Relaxed structures from a DFT study of interstitial O at the coincidence interface of tetragonal WSi2(110) with Si-terminated 3C-SiC(111)

They can include metastable forms and reference structures, such as a clean host or a free molecule. Learned potentials proposed many of the starting structures, and made any amorphous part.

A periodic cell (54 Si and 27 W atoms), relaxed in r2SCAN:
81
Lattice="9.6348 0 0 0 9.6348 0 4.8174 4.8174 11.7056" pbc="T T T"
W -0.001 0 0
W 3.211 0.001 0.001
W 6.423 0.001 0.001
W 0 3.212 0.001
W 3.211 3.212 0.001
W 6.423 3.212 0
W -0.001 6.424 0
W 3.211 6.424 0
W 6.422 6.424 0
Si 1.605 1.607 1.29
Si 4.817 1.607 1.29
Si 8.028 1.607 1.289
Si 1.605 4.819 1.29
Si 4.816 4.819 1.289
Si 8.028 4.819 1.29
Si 1.605 8.03 1.289
Si 4.816 8.03 1.29
Si 8.028 8.03 1.289
Si 3.211 3.212 2.613
Si 6.423 3.212 2.613
Si 9.634 3.212 2.614
Si 3.211 6.424 2.613
Si 6.423 6.424 2.613
Si 9.635 6.424 2.613
Si 3.211 9.635 2.613
Si 6.423 9.635 2.613
Si 9.634 9.635 2.613
W 1.605 1.607 3.902
W 4.817 1.607 3.902
W 8.029 1.607 3.902
W 1.605 4.818 3.902
W 4.817 4.818 3.902
W 8.028 4.819 3.902
W 1.605 8.03 3.902
W 4.817 8.03 3.902
W 8.029 8.03 3.902
Si 3.211 3.213 5.191
Si 6.423 3.213 5.191
Si 9.634 3.213 5.192
Si 3.211 6.424 5.191
Si 6.422 6.424 5.191
Si 9.634 6.424 5.191
Si 3.211 9.636 5.191
Si 6.423 9.636 5.191
Si 9.634 9.636 5.191
Si 4.817 4.818 6.515
Si 8.029 4.818 6.515
Si 11.241 4.817 6.515
Si 4.817 8.029 6.515
Si 8.029 8.029 6.515
Si 11.241 8.029 6.515
Si 4.817 11.241 6.515
Si 8.029 11.241 6.515
Si 11.24 11.241 6.515
W 3.211 3.212 7.804
W 6.423 3.212 7.804
W 9.635 3.212 7.804
W 3.211 6.423 7.804
W 6.423 6.423 7.804
W 9.635 6.423 7.804
W 3.212 9.635 7.804
W 6.423 9.635 7.804
W 9.635 9.635 7.804
Si 4.817 4.818 9.093
Si 8.028 4.818 9.093
Si 11.24 4.818 9.093
Si 4.816 8.03 9.093
Si 8.028 8.03 9.093
Si 11.24 8.03 9.093
Si 4.817 11.241 9.093
Si 8.028 11.241 9.093
Si 11.24 11.241 9.093
Si 6.423 6.423 10.417
Si 9.635 6.423 10.417
Si 12.846 6.423 10.417
Si 6.423 9.635 10.417
Si 9.635 9.635 10.416
Si 12.846 9.635 10.417
Si 6.423 12.846 10.417
Si 9.635 12.846 10.417
Si 12.846 12.846 10.417

A periodic cell (1 O, 54 Si and 27 W atoms), relaxed in r2SCAN:
82
Lattice="9.6348 0 0 0 9.6348 0 4.8174 4.8174 11.7056" pbc="T T T"
Si 3.047 3.408 0.949
Si 6.236 3.408 0.949
Si 9.459 3.408 0.96
Si 9.459 6.484 1.029
Si 3.044 6.585 0.963
Si 6.239 6.584 0.963
Si 3.044 9.866 0.963
Si 6.239 9.866 0.963
Si 9.458 9.967 1.029
W 4.641 1.806 2.238
W 4.641 5.011 2.238
W 1.417 8.226 2.214
W 4.641 8.226 2.232
W 7.865 8.226 2.214
W 1.447 1.825 2.26
W 7.835 1.825 2.261
W 1.447 4.992 2.26
W 7.836 4.992 2.26
Si 3.047 3.409 3.543
Si 6.234 3.409 3.543
Si 9.458 3.409 3.55
Si 3.035 6.622 3.526
Si 6.246 6.622 3.526
Si 9.458 6.613 3.537
Si 3.036 9.83 3.526
Si 6.246 9.83 3.526
Si 9.458 9.839 3.537
Si 4.641 5.023 4.849
Si 4.641 8.225 4.84
Si 7.858 8.226 4.841
Si 11.06 8.225 4.841
Si 4.641 11.428 4.849
Si 7.848 5.01 4.856
Si 11.07 5.009 4.855
Si 7.847 11.442 4.855
Si 11.07 11.441 4.856
W 3.037 3.408 6.129
W 6.245 3.409 6.129
W 3.022 6.633 6.118
W 6.261 6.633 6.119
W 9.459 6.615 6.133
W 3.022 9.819 6.119
W 6.261 9.819 6.119
W 9.458 9.837 6.133
W 9.459 3.408 6.151
Si 4.641 5.044 7.412
Si 7.846 5.013 7.425
Si 11.071 5.013 7.425
Si 4.641 8.226 7.401
Si 7.864 8.226 7.415
Si 11.053 8.226 7.415
Si 4.641 11.408 7.413
Si 7.846 11.439 7.425
Si 11.071 11.439 7.425
Si 9.459 6.622 8.748
Si 6.261 6.651 8.717
Si 12.656 6.651 8.717
Si 6.261 9.8 8.717
Si 9.459 9.829 8.748
Si 12.656 9.8 8.717
Si 6.215 13.043 8.698
Si 12.703 13.043 8.697
Si 9.459 13.043 8.756
W 4.641 5.216 9.934
W 4.641 11.235 9.935
W 7.864 8.226 10.032
W 11.053 8.225 10.032
W 7.83 5.006 10.051
W 11.09 5.004 10.05
W 4.641 8.225 10.066
W 7.827 11.447 10.05
W 11.087 11.445 10.051
O 4.64 13.043 10.888
Si 6.26 6.637 11.338
Si 9.458 6.615 11.318
Si 12.656 6.637 11.338
Si 6.26 9.814 11.338
Si 9.459 9.836 11.318
Si 12.656 9.815 11.338
Si 9.458 13.043 11.329
Si 6.358 13.044 11.421
Si 12.558 13.043 11.421

A periodic cell (1 O, 54 Si and 27 W atoms), relaxed in r2SCAN:
82
Lattice="9.6348 0 0 0 9.6348 0 4.8174 4.8174 11.7056" pbc="T T T"
Si 8.006 1.621 1.218
Si 1.681 1.688 1.226
Si 7.94 7.947 1.226
Si 4.806 1.6 1.255
Si 1.597 4.822 1.254
Si 4.816 4.812 1.25
Si 8.027 4.822 1.255
Si 1.671 7.957 1.321
Si 4.805 8.031 1.254
O 10.097 9.167 1.569
Si 3.221 3.223 2.581
Si 6.42 3.208 2.568
Si 9.634 3.204 2.573
Si 3.226 6.402 2.601
Si 6.405 6.407 2.581
Si 9.645 6.446 2.587
Si 3.181 9.617 2.587
Si 6.424 9.628 2.573
Si 9.611 9.651 3.009
W 1.619 1.619 3.896
W 4.813 1.604 3.867
W 8.015 1.612 3.866
W 1.605 4.806 3.868
W 4.819 4.808 3.865
W 8.024 4.815 3.867
W 4.822 8.023 3.868
W 8.008 8.009 3.896
W 1.661 7.967 3.973
Si 3.216 3.215 5.161
Si 6.41 3.218 5.161
Si 9.63 3.22 5.161
Si 3.221 6.406 5.181
Si 6.412 6.412 5.162
Si 9.63 6.402 5.176
Si 3.226 9.632 5.176
Si 6.408 9.632 5.161
Si 9.661 9.601 5.305
Si 4.815 4.812 6.474
Si 8.023 4.814 6.478
Si 11.234 4.812 6.481
Si 4.816 8.028 6.481
Si 8.015 8.018 6.491
Si 11.253 8.009 6.509
Si 4.814 11.239 6.478
Si 8.017 11.245 6.486
Si 11.244 11.248 6.491
W 3.196 3.198 7.748
W 6.429 6.431 7.748
W 6.421 3.206 7.763
W 9.623 3.208 7.77
W 3.198 6.429 7.752
W 9.623 6.417 7.778
W 3.211 9.639 7.778
W 6.42 9.639 7.77
W 9.625 9.637 7.789
Si 4.81 4.817 8.992
Si 11.227 4.816 9.049
Si 4.811 8.035 9.049
Si 8.017 4.817 9.053
Si 8.019 8.028 9.058
Si 11.231 8.031 9.059
Si 4.81 11.245 9.054
Si 8.015 11.247 9.061
Si 11.234 11.243 9.058
Si 6.399 6.43 10.343
Si 12.828 6.434 10.336
Si 12.832 12.863 10.342
Si 9.63 6.424 10.377
Si 6.42 9.641 10.377
Si 9.626 9.636 10.382
Si 12.838 9.633 10.377
Si 9.621 12.842 10.377
Si 6.408 12.854 10.397
W 4.748 4.878 11.441
W 8.011 4.825 11.66
W 11.212 4.805 11.675
W 4.822 8.05 11.675
W 8.036 8.041 11.661
W 11.235 8.027 11.665
W 8.027 11.235 11.666
W 11.221 11.226 11.661
W 4.802 11.251 11.66

A periodic cell (1 O, 54 Si and 27 W atoms), relaxed in r2SCAN:
82
Lattice="9.6348 0 0 0 9.6348 0 4.8174 4.8174 11.7056" pbc="T T T"
W 6.423 0.018 0.005
W 3.323 0.057 0.005
W 9.504 0.205 0.005
W 0.02 3.216 0.005
W 3.234 3.213 0.005
W 6.414 3.215 0.005
W 9.499 6.223 0.005
W 3.322 6.369 0.005
W 6.422 6.411 0.005
O 0.837 8.029 0.004
Si 1.622 1.601 1.296
Si 4.856 1.634 1.314
Si 8.006 1.656 1.32
Si 1.622 4.829 1.296
Si 4.856 4.795 1.314
Si 8.005 4.772 1.321
Si 4.874 8.031 1.305
Si 8.019 8.031 1.298
Si 1.941 8.035 1.353
Si 3.224 3.214 2.622
Si 6.428 3.214 2.64
Si 9.655 3.214 2.618
Si 3.266 6.362 2.631
Si 6.447 6.424 2.626
Si 9.627 6.416 2.59
Si 6.447 9.638 2.625
Si 9.628 9.646 2.59
Si 3.267 9.702 2.632
W 1.612 8.032 3.837
W 1.626 1.61 3.909
W 4.845 1.617 3.929
W 8.033 1.619 3.924
W 1.627 4.818 3.909
W 4.845 4.811 3.929
W 8.033 4.81 3.924
W 4.831 8.031 3.911
W 8.033 8.032 3.919
Si 3.225 3.215 5.203
Si 6.442 3.215 5.224
Si 9.648 3.215 5.196
Si 3.226 6.426 5.192
Si 6.437 6.428 5.204
Si 9.644 6.422 5.179
Si 3.226 9.638 5.192
Si 6.438 9.636 5.204
Si 9.644 9.642 5.179
Si 4.827 4.824 6.537
Si 8.044 4.82 6.524
Si 11.255 4.818 6.512
Si 4.831 8.031 6.519
Si 8.043 8.032 6.512
Si 11.26 8.032 6.491
Si 4.827 11.239 6.537
Si 8.044 11.243 6.524
Si 11.255 11.245 6.512
W 3.216 3.214 7.797
W 9.647 3.214 7.805
W 3.215 6.436 7.792
W 6.444 6.428 7.806
W 9.662 6.434 7.787
W 3.215 9.627 7.792
W 6.444 9.636 7.806
W 9.662 9.629 7.786
W 6.43 12.849 7.879
Si 4.81 4.83 9.125
Si 11.264 4.822 9.09
Si 8.084 4.885 9.084
Si 4.836 8.032 9.097
Si 8.04 8.032 9.094
Si 11.244 8.032 9.076
Si 4.81 11.234 9.126
Si 8.083 11.179 9.084
Si 11.263 11.242 9.09
Si 6.44 6.418 10.42
Si 9.674 6.451 10.402
Si 12.823 6.473 10.395
Si 6.44 9.646 10.419
Si 9.673 9.612 10.402
Si 12.822 9.589 10.394
Si 9.691 12.848 10.411
Si 12.837 12.848 10.418
Si 6.759 12.85 10.362

A periodic cell (1 O, 54 Si and 27 W atoms), relaxed in r2SCAN:
82
Lattice="9.6348 0 0 0 9.6348 0 4.8174 4.8174 11.7056" pbc="T T T"
W 3.272 3.283 0.218
Si 1.611 1.627 1.262
Si 4.822 1.635 1.318
Si 8.032 1.615 1.283
Si 1.62 4.837 1.316
Si 4.825 4.841 1.322
Si 8.025 4.832 1.282
Si 1.599 8.048 1.282
Si 4.815 8.041 1.282
Si 8.028 8.044 1.277
Si 6.427 3.223 2.61
Si 9.637 3.224 2.605
Si 3.208 6.441 2.609
Si 6.423 6.438 2.6
Si 9.635 6.434 2.6
Si 6.42 9.65 2.601
Si 3.209 9.652 2.605
Si 9.638 9.653 2.598
Si 3.209 3.223 2.666
W 8.031 1.615 3.889
W 11.232 1.613 3.897
W 4.82 4.836 3.907
W 8.03 4.824 3.881
W 11.225 4.839 3.911
W 4.808 8.046 3.881
W 8.029 8.044 3.87
W 11.234 8.046 3.888
W 4.824 11.24 3.911
Si 6.4 6.416 5.15
Si 3.204 3.22 5.184
Si 6.42 3.22 5.178
Si 9.631 3.221 5.181
Si 3.203 6.436 5.178
Si 9.639 6.425 5.168
Si 3.205 9.647 5.181
Si 6.409 9.655 5.168
Si 9.636 9.653 5.173
Si 7.992 8.008 6.353
Si 4.798 4.813 6.478
Si 8.024 4.808 6.483
Si 11.241 4.818 6.497
Si 4.793 8.039 6.482
Si 11.246 8.039 6.498
Si 4.803 11.256 6.497
Si 8.024 11.261 6.497
Si 11.244 11.259 6.498
W 6.359 6.375 7.686
W 6.414 3.213 7.79
W 9.63 3.221 7.793
W 12.834 3.215 7.794
W 9.646 6.415 7.763
W 12.832 6.43 7.79
W 12.84 9.645 7.792
W 6.399 9.662 7.762
W 9.638 9.653 7.793
Si 8.043 8.058 8.649
Si 4.793 4.81 9.057
Si 11.248 4.815 9.078
Si 8.008 4.854 9.072
Si 4.837 8.025 9.072
Si 11.23 8.037 9.086
Si 8.02 11.246 9.086
Si 11.233 11.25 9.09
Si 4.798 11.265 9.077
O 7.553 7.579 10.089
Si 6.348 6.364 10.337
Si 9.713 6.355 10.434
Si 12.849 6.437 10.405
Si 12.848 9.641 10.404
Si 6.337 9.73 10.432
Si 9.649 9.662 10.441
Si 6.422 12.864 10.405
Si 9.626 12.863 10.404
Si 12.838 12.853 10.409
W 8.034 4.842 11.704
W 11.25 4.816 11.704
W 14.443 4.824 11.698
W 4.826 8.05 11.704
W 11.26 8.03 11.69
W 8.013 11.274 11.689
W 11.236 11.252 11.699
W 14.435 11.266 11.704

A periodic cell (1 O, 54 Si and 27 W atoms), relaxed in r2SCAN:
82
Lattice="9.6348 0 0 0 9.6348 0 4.8174 4.8174 11.7056" pbc="T T T"
Si 5.003 4.854 0.744
Si 1.792 1.645 0.809
Si 5.003 1.648 0.805
Si 8.208 1.649 0.812
Si 1.785 4.853 0.8
Si 8.209 4.854 0.805
Si 1.789 8.068 0.81
Si 5.004 8.072 0.8
Si 8.211 8.065 0.809
Si 9.814 3.244 2.128
Si 3.39 3.265 2.094
Si 6.601 3.256 2.148
Si 3.386 6.471 2.087
Si 6.592 6.467 2.094
Si 9.822 6.461 2.128
Si 3.396 9.669 2.128
Si 6.613 9.678 2.128
Si 9.819 9.673 2.133
W 4.942 4.916 3.192
W 1.779 1.628 3.412
W 8.22 1.637 3.417
W 4.995 1.653 3.411
W 1.77 4.842 3.426
W 8.204 4.862 3.411
W 1.793 8.063 3.416
W 5.015 8.087 3.426
W 8.229 8.078 3.412
Si 3.315 3.166 4.683
Si 9.815 3.25 4.71
Si 3.381 6.476 4.675
Si 6.691 6.542 4.683
Si 9.816 6.454 4.712
Si 3.402 9.676 4.712
Si 6.607 9.676 4.71
Si 9.825 9.666 4.707
Si 6.681 3.176 4.778
O 5.471 4.385 5.026
Si 8.192 4.837 6.043
Si 11.434 4.848 6.03
Si 5.009 8.058 6.03
Si 8.231 8.077 6.038
Si 11.43 8.061 6.025
Si 5.02 11.3 6.044
Si 11.415 11.261 6.038
Si 8.235 11.256 6.058
Si 4.986 4.871 6.466
W 9.832 3.242 7.325
W 3.391 6.466 7.323
W 9.823 6.458 7.323
W 3.399 9.669 7.323
W 6.615 9.66 7.325
W 9.829 9.662 7.321
W 3.383 3.228 7.352
W 6.67 3.186 7.43
W 6.629 6.474 7.352
Si 8.236 4.852 8.633
Si 11.418 4.852 8.618
Si 5.005 8.073 8.618
Si 8.226 8.069 8.618
Si 11.42 8.072 8.617
Si 5.005 11.256 8.633
Si 8.231 11.26 8.637
Si 11.422 11.266 8.618
Si 5.036 4.821 8.762
Si 6.62 6.467 9.948
Si 9.824 6.459 9.935
Si 13.027 6.464 9.942
Si 6.609 9.666 9.938
Si 9.825 9.667 9.931
Si 13.033 9.668 9.935
Si 9.825 12.882 9.938
Si 13.024 12.872 9.948
Si 6.629 12.863 9.966
W 5 4.857 11.246
W 8.22 4.858 11.235
W 11.43 4.859 11.227
W 4.998 8.062 11.227
W 8.206 8.053 11.205
W 11.431 8.06 11.219
W 4.999 11.271 11.235
W 8.208 11.283 11.208
W 11.439 11.286 11.204

A periodic cell (1 O, 54 Si and 27 W atoms), relaxed in r2SCAN:
82
Lattice="9.6348 0 0 0 9.6348 0 4.8174 4.8174 11.7056" pbc="T T T"
W 3.087 3.3 0.79
W 6.301 3.292 0.775
W 9.522 3.315 0.786
W 3.112 6.516 0.791
W 9.545 6.537 0.775
W 3.095 9.742 0.785
W 6.321 9.725 0.791
W 9.537 9.75 0.79
W 6.374 6.463 1.01
Si 1.497 1.706 2.069
Si 4.703 1.701 2.074
Si 7.919 1.709 2.074
Si 1.493 4.918 2.074
Si 4.724 4.912 2.108
Si 7.93 4.908 2.115
Si 1.502 8.134 2.074
Si 4.715 8.122 2.054
Si 7.926 8.113 2.108
Si 3.104 3.314 3.393
Si 6.312 3.307 3.401
Si 9.526 3.311 3.392
Si 3.106 6.524 3.397
Si 9.53 6.526 3.401
Si 3.108 9.729 3.389
Si 6.313 9.731 3.397
Si 9.523 9.733 3.393
Si 6.312 6.525 3.458
W 4.694 4.91 4.703
W 7.924 4.913 4.699
W 11.134 4.925 4.673
W 4.701 8.136 4.688
W 7.927 8.143 4.703
W 11.135 8.134 4.68
W 4.703 11.337 4.68
W 7.912 11.338 4.673
W 11.133 11.339 4.662
Si 9.504 3.333 5.942
Si 3.108 3.324 5.96
Si 6.307 3.313 5.97
Si 3.1 6.528 5.972
Si 6.308 6.529 5.976
Si 9.524 6.53 5.97
Si 3.106 9.732 5.965
Si 6.309 9.737 5.972
Si 9.513 9.729 5.96
Si 11.097 11.375 7.145
Si 4.71 4.93 7.289
Si 7.901 4.936 7.27
Si 11.128 4.94 7.275
Si 4.713 8.124 7.29
Si 7.907 8.127 7.289
Si 11.128 8.122 7.29
Si 4.715 11.344 7.29
Si 7.897 11.344 7.275
W 9.462 13.009 8.478
W 6.303 6.534 8.586
W 9.518 6.536 8.582
W 12.734 6.527 8.584
W 6.31 9.738 8.584
W 9.504 9.722 8.555
W 12.742 9.73 8.585
W 6.301 12.954 8.582
W 12.75 12.968 8.555
Si 11.147 11.325 9.442
Si 7.897 4.94 9.849
Si 4.718 4.935 9.87
Si 11.112 4.896 9.864
Si 4.703 8.134 9.882
Si 7.902 8.119 9.87
Si 11.124 8.138 9.878
Si 4.699 11.348 9.878
Si 7.941 11.359 9.864
O 10.66 11.811 10.881
Si 9.452 13.02 11.13
Si 6.307 6.53 11.201
Si 9.526 6.52 11.197
Si 12.73 6.52 11.195
Si 6.317 9.742 11.195
Si 9.442 9.654 11.224
Si 12.752 9.72 11.233
Si 6.318 12.946 11.197
Si 12.818 13.03 11.225

A periodic cell (1 O, 54 Si and 27 W atoms), relaxed in r2SCAN:
82
Lattice="9.6348 0 0 0 9.6348 0 4.8174 4.8174 11.7056" pbc="T T T"
O 0.948 8.684 0.622
Si 3.021 3.401 0.936
Si 6.233 3.41 0.942
Si 9.452 3.4 0.938
Si 6.243 6.622 0.936
Si 6.244 9.826 0.938
Si 9.378 9.898 0.871
Si 9.366 6.534 0.964
Si 3.043 6.602 0.973
Si 3.109 9.908 0.967
W 1.429 1.788 2.237
W 4.645 1.813 2.236
W 7.839 1.804 2.231
W 1.409 4.99 2.221
W 4.631 5.013 2.232
W 7.83 4.998 2.236
W 4.655 8.234 2.222
W 7.856 8.214 2.237
W 1.484 8.162 2.456
Si 3.028 3.407 3.52
Si 6.24 3.403 3.515
Si 9.446 3.398 3.52
Si 6.236 6.615 3.521
Si 6.245 9.832 3.52
Si 9.459 9.821 3.5
Si 3.038 6.606 3.561
Si 9.467 6.609 3.553
Si 3.034 9.811 3.556
Si 4.635 5.008 4.838
Si 7.847 5.012 4.839
Si 11.055 5.005 4.847
Si 4.639 8.223 4.848
Si 7.85 8.222 4.843
Si 4.632 11.431 4.839
Si 7.851 11.427 4.836
Si 11.056 11.429 4.843
Si 11.056 8.223 4.905
W 3.021 3.401 6.119
W 6.242 3.402 6.108
W 9.446 3.401 6.127
W 3.033 6.61 6.146
W 6.243 6.623 6.119
W 9.437 6.608 6.149
W 3.035 9.841 6.15
W 6.243 9.832 6.127
W 9.445 9.833 6.135
Si 4.613 5.031 7.388
Si 7.852 5.022 7.406
Si 11.05 5.011 7.416
Si 4.632 8.228 7.416
Si 7.843 8.226 7.419
Si 11.051 8.227 7.423
Si 4.621 11.427 7.406
Si 7.849 11.429 7.411
Si 11.052 11.435 7.419
Si 6.205 13.072 8.591
Si 6.236 6.638 8.721
Si 9.454 6.628 8.736
Si 12.644 6.634 8.716
Si 6.236 9.82 8.736
Si 9.456 9.822 8.736
Si 12.65 9.825 8.736
Si 9.458 13.042 8.736
Si 12.64 13.042 8.721
W 4.571 5.072 9.924
W 7.858 5.031 10.002
W 11.044 5.017 10.028
W 4.627 8.233 10.029
W 7.842 8.225 10.03
W 11.046 8.231 10.033
W 4.612 11.419 10.001
W 7.85 11.428 10.031
W 11.053 11.436 10.03
Si 6.255 13.024 10.887
Si 6.221 6.593 11.31
Si 9.461 6.633 11.316
Si 12.641 6.637 11.296
Si 6.232 9.836 11.324
Si 9.446 9.832 11.329
Si 12.645 9.816 11.316
Si 9.442 13.045 11.325
Si 12.684 13.057 11.31

A periodic cell (36 C, 1 O, 84 Si and 24 W atoms), relaxed in r2SCAN with the first 30 atoms held:
145
Lattice="9.0288 0 0 4.4595 7.8506 0 -0.4558 -0.2653 24.1476" pbc="T T T"
Si -0.055 -0.036 20.827
Si 7.448 2.585 20.827
Si 1.467 2.605 20.884
Si 4.468 2.589 20.877
Si 2.936 5.221 20.877
Si 5.922 5.197 20.877
Si 2.953 -0.04 21.004
Si 5.972 -0.029 20.993
Si 8.93 5.203 21.004
C 8.975 1.719 21.373
C 4.418 4.322 21.438
C 2.96 1.753 21.627
C 5.986 1.76 21.574
C 7.391 4.273 21.568
C 10.493 4.323 21.627
C 5.844 6.931 21.568
C 8.92 6.942 21.581
C 11.993 6.951 21.574
Si 8.912 1.683 23.246
Si 4.374 4.296 23.319
Si 4.36 1.635 23.593
W 6.633 2.965 23.634
Si 11.082 5.598 23.593
W 4.332 6.918 23.634
Si 2.108 0.339 23.692
Si 6.671 0.378 23.738
W 2.113 2.98 23.669
Si 8.842 4.28 23.692
Si 6.616 5.601 23.697
W 8.863 6.909 23.809
Si 1.428 -0.012 1.736
Si 5.953 2.617 1.715
Si 10.477 2.605 1.685
Si 3.674 3.9 1.683
Si 8.191 3.88 1.737
Si 3.684 6.516 1.716
Si 5.977 -0.013 1.801
W 3.705 1.288 1.792
W 8.221 1.293 1.8
W 5.928 5.212 1.775
W 10.448 5.218 1.793
Si 8.178 6.522 1.802
Si 2.58 0.65 4.01
Si 7.106 0.654 4.011
Si 4.816 1.951 4.009
Si 9.335 1.952 4.018
W 2.556 3.261 4.019
W 7.069 3.261 4.024
Si 4.806 4.57 3.999
Si 9.326 4.572 4.006
Si 7.038 5.87 4.005
Si 11.562 5.875 4.012
W 4.786 7.184 4.023
W 9.302 7.187 4.045
Si 1.441 0 6.275
Si 5.958 0.003 6.294
W 3.692 1.309 6.275
W 8.213 1.306 6.274
Si 1.431 2.622 6.283
Si 5.946 2.616 6.274
Si 3.66 3.914 6.278
Si 8.188 3.921 6.271
W 5.92 5.236 6.262
W 10.441 5.232 6.274
Si 3.661 6.547 6.276
Si 8.184 6.549 6.287
Si 2.572 0.685 8.547
W 2.532 3.275 8.534
W 7.051 3.293 8.472
Si 4.773 4.578 8.504
Si 7.059 5.908 8.512
Si 11.533 5.904 8.544
W 4.771 7.218 8.512
W 9.304 7.216 8.534
Si 7.081 0.68 8.582
Si 4.8 1.966 8.581
Si 9.324 1.978 8.583
Si 9.318 4.596 8.568
W 5.94 5.211 10.605
W 8.11 1.476 10.721
Si 3.707 6.434 10.739
Si 1.535 -0.095 10.764
W 3.667 1.291 10.817
Si 5.925 2.681 10.797
Si 3.658 3.886 10.805
Si 8.168 3.97 10.763
W 10.463 5.266 10.81
Si 8.189 6.516 10.814
Si 5.947 0.046 11
Si 1.392 2.671 11.063
O 0.025 0.006 11.888
Si 5.961 5.19 13.156
Si 3.036 0.037 13.31
Si 4.403 2.51 13.262
Si 7.502 2.521 13.255
Si 2.84 5.187 13.267
Si 9.061 5.22 13.282
Si 5.997 -0.014 13.366
Si 1.443 2.579 13.454
Si 0.003 -0.058 13.581
C 4.422 4.314 13.83
C 7.5 4.314 13.847
C 5.961 1.729 13.957
C 6.004 6.921 13.966
C 11.95 6.924 13.994
C 8.964 6.95 13.987
C 2.945 1.718 14.079
C 8.976 1.688 14.066
C 10.464 4.309 14.082
Si 5.96 1.716 15.842
Si 4.437 4.322 15.765
Si 7.479 4.323 15.79
Si 2.963 1.711 15.924
Si 8.976 1.709 15.929
Si 10.469 4.325 15.924
Si 5.977 6.929 15.861
Si 8.95 6.944 15.87
Si 11.938 6.929 15.883
C 5.953 3.47 16.429
C 4.442 6.056 16.45
C 1.464 0.821 16.529
C 4.476 0.828 16.528
C 7.455 0.827 16.5
C 2.966 3.464 16.512
C 8.959 3.457 16.522
C 7.466 6.052 16.506
C 10.443 6.073 16.543
Si 5.95 3.462 18.329
Si 4.432 6.065 18.342
Si 1.462 0.833 18.397
Si 4.468 0.822 18.417
Si 7.458 0.831 18.374
Si 2.958 3.464 18.376
Si 8.96 3.46 18.393
Si 7.452 6.067 18.407
Si 10.433 6.079 18.427
C -0.054 -0.046 18.965
C 1.46 2.592 19.006
C 4.459 2.573 19.002
C 7.446 2.582 18.963
C 2.923 5.208 19.007
C 5.938 5.198 18.994
C 2.952 -0.036 19.078
C 5.978 -0.032 19.082
C 8.944 5.181 19.086

A periodic cell (36 C, 1 O, 84 Si and 24 W atoms), relaxed in r2SCAN with the first 30 atoms held:
145
Lattice="9.0288 0 0 4.4595 7.8506 0 -0.4558 -0.2653 24.1476" pbc="T T T"
Si -0.055 -0.036 20.827
Si 7.448 2.585 20.827
Si 1.467 2.605 20.884
Si 4.468 2.589 20.877
Si 2.936 5.221 20.877
Si 5.922 5.197 20.877
Si 2.953 -0.04 21.004
Si 5.972 -0.029 20.993
Si 8.93 5.203 21.004
C 8.975 1.719 21.373
C 4.418 4.322 21.438
C 2.96 1.753 21.627
C 5.986 1.76 21.574
C 7.391 4.273 21.568
C 10.493 4.323 21.627
C 5.844 6.931 21.568
C 8.92 6.942 21.581
C 11.993 6.951 21.574
Si 8.912 1.683 23.246
Si 4.374 4.296 23.319
Si 4.36 1.635 23.593
W 6.633 2.965 23.634
Si 11.082 5.598 23.593
W 4.332 6.918 23.634
Si 2.108 0.339 23.692
Si 6.671 0.378 23.738
W 2.113 2.98 23.669
Si 8.842 4.28 23.692
Si 6.616 5.601 23.697
W 8.863 6.909 23.809
Si 1.457 2.576 1.686
Si 5.962 2.587 1.717
Si 8.202 3.85 1.737
Si 3.682 3.871 1.685
Si 3.692 6.486 1.716
Si 5.896 7.809 1.738
W 3.713 1.259 1.794
W 8.231 1.262 1.802
W 5.936 5.183 1.775
W 10.455 5.189 1.793
Si 8.187 6.492 1.802
Si 10.446 7.807 1.803
Si 2.597 0.593 4.012
Si 7.122 0.596 4.014
Si 4.834 1.893 4.012
Si 9.353 1.895 4.024
W 2.572 3.204 4.023
W 7.086 3.205 4.023
Si 4.821 4.513 4.002
Si 9.345 4.515 4.01
Si 7.055 5.812 4.006
Si 11.579 5.816 4.015
W 4.801 7.127 4.023
W 9.319 7.131 4.049
W 3.712 1.23 6.279
W 8.235 1.224 6.271
Si 1.459 2.536 6.294
Si 5.971 2.53 6.277
Si 3.685 3.83 6.284
Si 8.219 3.839 6.274
W 5.948 5.146 6.253
W 10.471 5.14 6.282
Si 3.683 6.459 6.281
Si 8.208 6.463 6.286
Si 5.922 7.762 6.277
Si 10.443 7.764 6.301
Si 2.586 0.542 8.546
W 7.114 3.171 8.476
Si 4.829 4.465 8.495
Si 7.089 5.791 8.513
W 4.798 7.092 8.49
W 9.332 7.098 8.522
Si 7.118 0.554 8.595
Si 4.836 1.857 8.578
Si 9.359 1.853 8.597
W 2.572 3.161 8.585
Si 9.355 4.486 8.579
Si 11.573 5.791 8.594
W 5.959 5.12 10.614
W 3.669 1.069 10.723
Si 6.071 2.524 10.693
W 8.229 1.188 10.765
Si 8.207 3.836 10.789
Si 3.705 4.013 10.78
W 10.458 5.144 10.835
Si 8.171 6.428 10.812
Si 3.71 6.476 10.828
Si 5.935 7.699 10.779
Si 5.963 -0.091 11.032
Si 1.382 2.474 11.013
O 3.923 2.767 11.938
Si 5.954 5.252 13.169
Si -0.077 0.064 13.261
Si 3.038 0.074 13.28
Si 7.502 2.575 13.252
Si 2.845 5.269 13.319
Si 9.052 5.254 13.282
Si 5.966 0.016 13.361
Si 1.472 2.627 13.431
Si 4.398 2.688 13.537
C 5.946 1.785 13.932
C 7.487 4.364 13.852
C 5.94 7.022 13.855
C 8.985 1.762 14.025
C 4.426 4.448 13.961
C 8.946 6.98 13.993
C 11.943 7.007 13.977
C 2.957 1.749 14.104
C 10.469 4.353 14.08
Si 4.436 4.406 15.841
Si 7.47 4.366 15.793
Si 5.935 6.998 15.794
Si 2.954 1.74 15.941
Si 5.961 1.754 15.853
Si 8.978 1.753 15.895
Si 10.467 4.366 15.926
Si 8.94 6.976 15.864
Si 11.943 6.985 15.856
C 5.949 3.507 16.445
C 1.451 0.863 16.521
C 4.475 0.86 16.529
C 7.459 0.875 16.486
C 2.962 3.501 16.525
C 8.953 3.497 16.515
C 4.435 6.129 16.474
C 7.432 6.104 16.473
C 10.444 6.116 16.533
Si 5.949 3.484 18.339
Si 4.466 0.843 18.418
Si 1.454 0.857 18.392
Si 7.458 0.858 18.368
Si 2.953 3.487 18.385
Si 8.956 3.484 18.388
Si 4.428 6.103 18.351
Si 7.437 6.096 18.389
Si 10.432 6.104 18.418
C -0.058 -0.017 18.971
C 1.455 2.613 19.007
C 4.455 2.592 19.005
C 7.445 2.604 18.965
C 2.92 5.231 19.008
C 5.932 5.22 18.994
C 2.946 -0.014 19.072
C 5.979 -0.01 19.08
C 8.936 5.207 19.073
